Relaxed structures: P63/mmc Dy(10-10) on I-42d AgInSe2(101)

6 cells of Dy(10-10) on 3 of AgInSe2(101), with [1-210] along [11-1]; the film is strained by +1.8% and −0.8% in the plane and −0.4% along its normal. The learned potential PET-MAD placed the film on the substrate, for up to three pairs of terminations. DFT then relaxed up to 6 Å on each side of the interface, with the rest of the substrate held and the rest of the film rigid, and the same atoms of each slab alone.

The interface (Ag30Dy48In30Se60), relaxed in r2SCAN+rVV10:
168
Lattice="-3.0641 6.639 0 -15.3207 -6.639 0 0 0 51.2" pbc="T T F"
Se -14.224 1.218 6.725
Se -8.095 1.218 6.725
Se -1.967 1.218 6.725
Ag -12.378 -0.261 7.429
Ag -6.25 -0.261 7.429
Ag -3.186 6.378 7.429
Ag -15.635 -4.095 8.151
Ag -9.507 -4.095 8.151
Ag -6.442 2.544 8.151
Se -16.691 -1.578 8.495
Se -10.563 -1.578 8.495
Se -4.435 -1.578 8.495
In -15.222 0.571 8.993
In -9.094 0.571 8.993
In -2.965 0.571 8.993
Se -13.687 -4.095 9.819
Se -10.623 2.544 9.819
Se -4.495 2.544 9.819
In -12.236 -2.016 10.456
In -6.108 -2.016 10.456
In -3.044 4.623 10.456
Se -13.793 -0.053 11.098
Se -7.665 -0.053 11.098
Se -1.537 -0.053 11.098
Ag -15.321 -4.675 11.809
Ag -12.257 1.964 11.809
Ag -6.128 1.964 11.809
Se -16.885 -2.661 12.489
Se -10.757 -2.661 12.489
Se -7.693 3.977 12.489
Ag -15.321 -0.648 13.168
Ag -9.192 -0.648 13.168
Ag -3.064 -0.648 13.168
Se -13.789 -5.259 13.877
Se -10.725 1.38 13.877
Se -4.596 1.38 13.877
In -12.257 -3.261 14.528
In -9.192 3.378 14.528
In -3.064 3.378 14.528
Se -13.756 -1.247 15.207
Se -7.628 -1.247 15.207
Se -4.564 5.392 15.207
In -15.321 -5.873 15.887
In -12.257 0.766 15.887
In -6.128 0.766 15.887
Se -10.725 -3.875 16.537
Se -7.66 2.764 16.537
Se -1.532 2.764 16.537
Ag -15.321 -1.846 17.246
Ag -9.192 -1.846 17.246
Ag -6.128 4.793 17.246
Se -16.885 0.167 17.925
Se -10.757 0.167 17.925
Se -4.629 0.167 17.925
Ag -12.257 -4.459 18.605
Ag -9.192 2.18 18.605
Ag -3.064 2.18 18.605
Se -13.789 -2.43 19.313
Se -7.66 -2.43 19.313
Se -4.596 4.209 19.313
In -12.257 -0.432 19.964
In -6.128 -0.432 19.964
In -3.064 6.207 19.964
Se -13.756 1.581 20.644
Se -7.628 1.581 20.644
Se -1.5 1.581 20.644
In -15.321 -3.045 21.323
In -9.192 -3.045 21.323
In -6.128 3.594 21.323
Se -16.853 -1.046 21.974
Se -10.725 -1.046 21.974
Se -4.596 -1.046 21.974
Ag -15.321 0.982 22.682
Ag -9.192 0.982 22.682
Ag -3.064 0.982 22.682
Se -13.821 -3.644 23.362
Se -10.757 2.995 23.362
Se -4.629 2.995 23.362
Ag -12.257 -1.63 24.041
Ag -6.128 -1.63 24.041
Ag -3.064 5.009 24.041
Se -13.789 0.398 24.75
Se -7.66 0.398 24.75
Se -1.532 0.398 24.75
In -15.321 -4.243 25.401
In -12.257 2.396 25.401
In -6.128 2.396 25.401
Se -16.82 -2.229 26.08
Se -10.692 -2.229 26.08
Se -7.628 4.41 26.08
In -15.321 -0.216 26.76
In -9.192 -0.216 26.76
In -3.064 -0.216 26.76
Se -13.789 -4.857 27.41
Se -10.725 1.782 27.41
Se -4.596 1.782 27.41
Ag -12.613 -2.595 27.83
Ag -6.369 -2.677 27.994
Ag -3.25 3.925 28.024
Se -1.525 -0.657 28.847
Se -7.787 -0.679 28.896
Se -13.817 -0.551 28.853
Ag -6.235 1.339 29.436
Ag -12.41 1.588 29.488
Ag -15.083 -5.459 29.713
Se -16.739 -3.389 29.83
Se -10.945 -2.979 29.898
Se -7.604 3.543 29.864
In -14.575 -2.211 30.798
In -9.436 -0.983 30.962
In -5.923 5.265 31.01
Se -16.383 0.723 31.603
Se -4.541 1.54 31.56
Se -11.008 2.607 31.58
In -1.886 2.025 32.078
In -11.879 -3.583 32.192
In -8.362 2.745 32.183
Se -6.437 -1.185 33.005
Se -13.117 -0.096 33.01
Se -2.973 4.596 33.053
Dy -15.694 -1.146 33.702
Dy -10.639 0.892 33.741
Dy -5.368 3.272 33.71
Dy -14.326 -4.561 33.841
Dy -8.906 -2.389 33.828
Dy -3.969 -0.077 33.797
Dy -7.288 0.536 35.035
Dy -12.366 -1.874 35.057
Dy -13.957 1.583 35.108
Dy -2.176 2.774 35.194
Dy -8.754 3.752 35.195
Dy -3.772 6.101 35.218
Dy -14.919 -2.838 37.028
Dy -9.801 -0.684 36.966
Dy -16.464 0.444 37
Dy -4.738 1.569 36.963
Dy -11.348 2.638 36.988
Dy -6.244 4.879 37.032
Dy -11.604 -3.432 38.144
Dy -6.51 -1.202 38.099
Dy -13.123 -0.108 38.095
Dy -2.945 4.356 38.15
Dy -1.411 1.049 38.162
Dy -8.04 2.106 38.163
Dy -14.166 -4.525 40.22
Dy -9.059 -2.312 40.22
Dy -15.698 -1.206 40.22
Dy -3.952 -0.099 40.22
Dy -10.591 1.007 40.22
Dy -5.484 3.22 40.22
Dy -12.379 -1.759 41.288
Dy -7.272 0.454 41.288
Dy -13.911 1.561 41.288
Dy -2.165 2.667 41.288
Dy -8.804 3.774 41.288
Dy -3.697 5.987 41.288
Dy -14.931 -2.866 43.268
Dy -9.824 -0.653 43.268
Dy -16.463 0.454 43.268
Dy -4.717 1.56 43.268
Dy -11.356 2.667 43.268
Dy -6.249 4.88 43.268
Dy -11.61 -3.421 44.358
Dy -6.503 -1.208 44.358
Dy -13.142 -0.102 44.358
Dy -1.396 1.005 44.358
Dy -8.035 2.111 44.358
Dy -2.928 4.324 44.358

The strained slab of P63/mmc Dy(10-10) alone (Dy48), relaxed in r2SCAN+rVV10:
48
Lattice="-3.0641 6.639 0 -15.3207 -6.639 0 0 0 24" pbc="T T F"
Dy -14.141 -4.514 6.884
Dy -9.035 -2.302 6.885
Dy -15.673 -1.195 6.884
Dy -3.929 -0.09 6.884
Dy -10.567 1.018 6.885
Dy -5.462 3.23 6.884
Dy -12.355 -1.748 7.979
Dy -7.248 0.465 7.98
Dy -13.886 1.571 7.979
Dy -2.141 2.678 7.978
Dy -8.78 3.784 7.98
Dy -3.673 5.997 7.978
Dy -14.908 -2.855 9.889
Dy -9.801 -0.642 9.889
Dy -16.44 0.464 9.889
Dy -4.694 1.571 9.889
Dy -11.333 2.677 9.89
Dy -6.226 4.891 9.889
Dy -11.589 -3.408 10.955
Dy -6.481 -1.195 10.955
Dy -13.121 -0.089 10.955
Dy -1.374 1.018 10.955
Dy -8.013 2.124 10.955
Dy -2.906 4.337 10.955
Dy -14.142 -4.514 13.081
Dy -9.035 -2.301 13.081
Dy -15.674 -1.195 13.081
Dy -3.928 -0.089 13.081
Dy -10.567 1.018 13.081
Dy -5.46 3.231 13.081
Dy -12.354 -1.748 14.149
Dy -7.248 0.465 14.149
Dy -13.887 1.572 14.149
Dy -2.141 2.678 14.149
Dy -8.78 3.785 14.149
Dy -3.673 5.998 14.149
Dy -14.906 -2.855 16.129
Dy -9.8 -0.642 16.129
Dy -16.439 0.465 16.129
Dy -4.693 1.571 16.129
Dy -11.332 2.678 16.129
Dy -6.225 4.891 16.129
Dy -11.585 -3.41 17.219
Dy -6.479 -1.197 17.219
Dy -13.117 -0.091 17.219
Dy -1.372 1.016 17.219
Dy -8.011 2.122 17.219
Dy -2.904 4.335 17.219

The interface (Ag30Dy48In30Se60), relaxed in r2SCAN+rVV10:
168
Lattice="-3.0641 6.639 0 -15.3207 -6.639 0 0 0 51.2" pbc="T T F"
Se -16.705 -1.464 6.805
Se -10.577 -1.464 6.805
Se -4.449 -1.464 6.805
Se -13.827 -3.959 7.716
Se -10.763 2.68 7.716
Se -4.635 2.68 7.716
In -15.72 0.447 8.092
In -9.591 0.447 8.092
In -3.463 0.447 8.092
In -12.275 -2.094 8.616
In -6.147 -2.094 8.616
In -3.083 4.545 8.616
Se -13.608 0.036 9.466
Se -7.48 0.036 9.466
Se -1.351 0.036 9.466
Ag -15.093 -4.461 9.949
Ag -12.028 2.178 9.949
Ag -5.9 2.178 9.949
Se -16.917 -2.676 10.7
Se -10.789 -2.676 10.7
Se -7.725 3.963 10.7
Ag -15.336 -0.668 11.343
Ag -9.208 -0.668 11.343
Ag -3.079 -0.668 11.343
Se -13.789 -5.259 12.101
Se -10.725 1.38 12.101
Se -4.596 1.38 12.101
In -12.257 -3.261 12.751
In -9.192 3.378 12.751
In -3.064 3.378 12.751
Se -13.756 -1.247 13.431
Se -7.628 -1.247 13.431
Se -4.564 5.392 13.431
In -15.321 -5.873 14.11
In -12.257 0.766 14.11
In -6.128 0.766 14.11
Se -10.725 -3.875 14.761
Se -7.66 2.764 14.761
Se -1.532 2.764 14.761
Ag -15.321 -1.846 15.47
Ag -9.192 -1.846 15.47
Ag -6.128 4.793 15.47
Se -16.885 0.167 16.149
Se -10.757 0.167 16.149
Se -4.629 0.167 16.149
Ag -12.257 -4.459 16.829
Ag -9.192 2.18 16.829
Ag -3.064 2.18 16.829
Se -13.789 -2.43 17.537
Se -7.66 -2.43 17.537
Se -4.596 4.209 17.537
In -12.257 -0.432 18.188
In -6.128 -0.432 18.188
In -3.064 6.207 18.188
Se -13.756 1.581 18.867
Se -7.628 1.581 18.867
Se -1.5 1.581 18.867
In -15.321 -3.045 19.547
In -9.192 -3.045 19.547
In -6.128 3.594 19.547
Se -16.853 -1.046 20.198
Se -10.725 -1.046 20.198
Se -4.596 -1.046 20.198
Ag -15.321 0.982 20.906
Ag -9.192 0.982 20.906
Ag -3.064 0.982 20.906
Se -13.821 -3.644 21.586
Se -10.757 2.995 21.586
Se -4.629 2.995 21.586
Ag -12.257 -1.63 22.265
Ag -6.128 -1.63 22.265
Ag -3.064 5.009 22.265
Se -13.789 0.398 22.974
Se -7.66 0.398 22.974
Se -1.532 0.398 22.974
In -15.321 -4.243 23.624
In -12.257 2.396 23.624
In -6.128 2.396 23.624
Se -16.82 -2.229 24.304
Se -10.692 -2.229 24.304
Se -7.628 4.41 24.304
In -15.321 -0.216 24.983
In -9.192 -0.216 24.983
In -3.064 -0.216 24.983
Se -13.789 -4.857 25.634
Se -10.725 1.782 25.634
Se -4.596 1.782 25.634
Ag -12.257 -2.828 26.343
Ag -9.192 3.81 26.343
Ag -3.064 3.811 26.343
Se -13.821 -0.815 27.022
Se -7.693 -0.815 27.022
Se -4.629 5.824 27.022
Ag -15.321 -5.441 27.702
Ag -12.257 1.198 27.702
Ag -6.128 1.198 27.702
Se -16.831 -3.332 28.345
Se -7.513 3.331 28.267
Se -10.802 -3.465 28.466
In -9.343 -1.41 28.918
In -3.027 -1.283 29.149
In -15.418 -1.219 29.051
Se -13.801 -5.887 29.811
Se -10.761 0.551 29.803
Se -4.69 0.617 29.879
In -9.391 2.731 29.92
In -3.13 2.699 30.252
In -12.113 -3.946 30.787
Se -7.633 -1.859 30.887
Se -13.868 -1.892 31.007
Se -4.621 4.676 31.294
Se -1.339 1.953 32.042
Se -7.962 2.742 32.118
Se -12.931 1.218 32.343
Ag -14.228 -6.057 32.51
Ag -9.676 -2.813 32.532
Ag -4.397 -0.993 32.517
Ag -10.839 -0.391 32.524
Ag -16.147 -2.021 32.594
Ag -5.541 1.593 32.579
Dy -6.856 -2.428 33.732
Dy -13.591 -1.184 33.814
Dy -1.758 -0.224 33.816
Dy -8.451 0.747 33.941
Dy -3.266 3.113 33.877
Dy -12.035 -4.562 33.971
Dy -15.378 -4.053 34.836
Dy -6.645 3.578 34.777
Dy -11.784 1.539 34.951
Dy -10.324 -1.805 35.22
Dy -16.872 -0.684 35.18
Dy -5.044 0.29 35.158
Dy -9.182 2.57 36.911
Dy -12.946 -2.944 36.986
Dy -7.67 -0.801 37.028
Dy -14.263 0.418 37.033
Dy -2.477 1.493 36.983
Dy -4.225 4.73 36.95
Dy -14.603 -5.713 38.073
Dy -9.496 -3.489 38.089
Dy -16.162 -2.381 38.066
Dy -4.357 -1.343 38.067
Dy -10.999 -0.147 38.078
Dy -5.901 1.975 38.057
Dy -12.038 -4.622 40.163
Dy -6.931 -2.409 40.163
Dy -13.57 -1.302 40.163
Dy -1.824 -0.196 40.163
Dy -8.463 0.911 40.163
Dy -3.356 3.124 40.163
Dy -15.358 -4.068 41.231
Dy -10.251 -1.855 41.231
Dy -16.89 -0.749 41.231
Dy -5.144 0.358 41.231
Dy -11.783 1.464 41.231
Dy -6.676 3.677 41.231
Dy -12.803 -2.962 43.211
Dy -7.696 -0.749 43.211
Dy -14.335 0.357 43.211
Dy -2.589 1.464 43.211
Dy -9.228 2.57 43.211
Dy -4.121 4.783 43.211
Dy -14.589 -5.731 44.301
Dy -9.482 -3.518 44.301
Dy -16.121 -2.411 44.301
Dy -4.375 -1.305 44.301
Dy -11.014 -0.198 44.301
Dy -5.907 2.015 44.301
